Relaxed structures from a DFT study of one Zn atom on free-standing monolayer 1H-TaS2 with two S vacancies, one in each face and as close as they can be

They can include metastable forms and reference structures, such as a clean host or a free molecule. Learned potentials proposed many of the starting structures, and made any amorphous part.

A slab (S30Ta16Zn, net moment 0.2 μB), relaxed in rev-vdW-DF2:
47
Lattice="13.3021 0 0 -6.6511 11.52 0 0 0 17" pbc="T T F"
S 3.255 0.025 6.693
S 6.644 0.006 6.728
S 10.042 0.011 6.67
S 1.64 2.813 6.697
S 11.663 2.817 6.669
S 4.971 2.882 6.707
S 8.313 2.88 6.727
S 0.015 5.736 6.696
S 3.327 5.759 6.712
S 6.64 5.773 6.706
S 9.967 5.763 6.728
S 1.691 8.639 6.695
S -1.684 8.652 6.728
S 5.034 8.693 6.696
S 8.257 8.688 6.692
Ta 1.613 0.931 8.245
Ta 11.629 0.966 8.24
Ta 6.652 9.656 8.244
Ta 8.368 0.941 8.267
Ta 4.972 0.974 8.266
Ta -0.014 3.793 8.269
Ta 3.311 3.837 8.27
Ta 6.641 3.846 8.269
Ta 10.02 3.803 8.267
Ta -1.616 6.693 8.268
Ta 1.651 6.727 8.272
Ta 4.984 6.734 8.269
Ta 8.293 6.727 8.266
Ta -3.384 9.633 8.266
Ta 0.047 9.572 8.268
Ta 3.359 9.636 8.268
S 3.264 0.016 9.833
S 6.645 0.009 9.81
S 1.634 2.823 9.835
S 4.971 2.88 9.836
S 8.313 2.881 9.816
S 0.013 5.735 9.844
S 3.329 5.758 9.832
S 6.642 5.775 9.836
S 9.965 5.76 9.81
S 1.691 8.641 9.844
S -1.685 8.653 9.807
S 5.023 8.693 9.835
S 8.269 8.685 9.833
S 10.033 0.005 9.857
S 11.663 2.829 9.857
Zn 13.259 0.019 10.331

A slab (S30Ta16Zn, net moment 0.3 μB), relaxed in rev-vdW-DF2:
47
Lattice="13.3021 0 0 -6.6511 11.52 0 0 0 17" pbc="T T F"
S 3.254 0.025 6.694
S 6.644 0.007 6.729
S 10.04 0.011 6.669
S 1.641 2.814 6.698
S 11.662 2.82 6.669
S 4.971 2.882 6.707
S 8.311 2.882 6.727
S 0.014 5.736 6.697
S 3.326 5.76 6.713
S 6.641 5.774 6.708
S 9.967 5.763 6.729
S 1.69 8.64 6.697
S -1.685 8.653 6.728
S 5.034 8.692 6.697
S 8.256 8.69 6.693
Ta 1.613 0.931 8.247
Ta 11.627 0.967 8.238
Ta 6.651 9.658 8.246
Ta 8.366 0.944 8.267
Ta 4.971 0.974 8.267
Ta -0.014 3.792 8.268
Ta 3.313 3.838 8.271
Ta 6.638 3.847 8.27
Ta 10.018 3.802 8.267
Ta -1.618 6.695 8.269
Ta 1.65 6.728 8.272
Ta 4.985 6.733 8.27
Ta 8.294 6.73 8.267
Ta -3.384 9.634 8.267
Ta 0.044 9.574 8.269
Ta 3.361 9.636 8.268
S 3.263 0.017 9.834
S 6.646 0.011 9.812
S 1.634 2.824 9.836
S 4.971 2.88 9.837
S 8.312 2.882 9.818
S 0.012 5.735 9.843
S 3.328 5.759 9.833
S 6.643 5.775 9.837
S 9.965 5.759 9.811
S 1.69 8.642 9.843
S -1.686 8.653 9.809
S 5.022 8.694 9.836
S 8.268 8.687 9.834
S 10.032 0.005 9.856
S 11.663 2.829 9.857
Zn 13.251 0.028 10.331
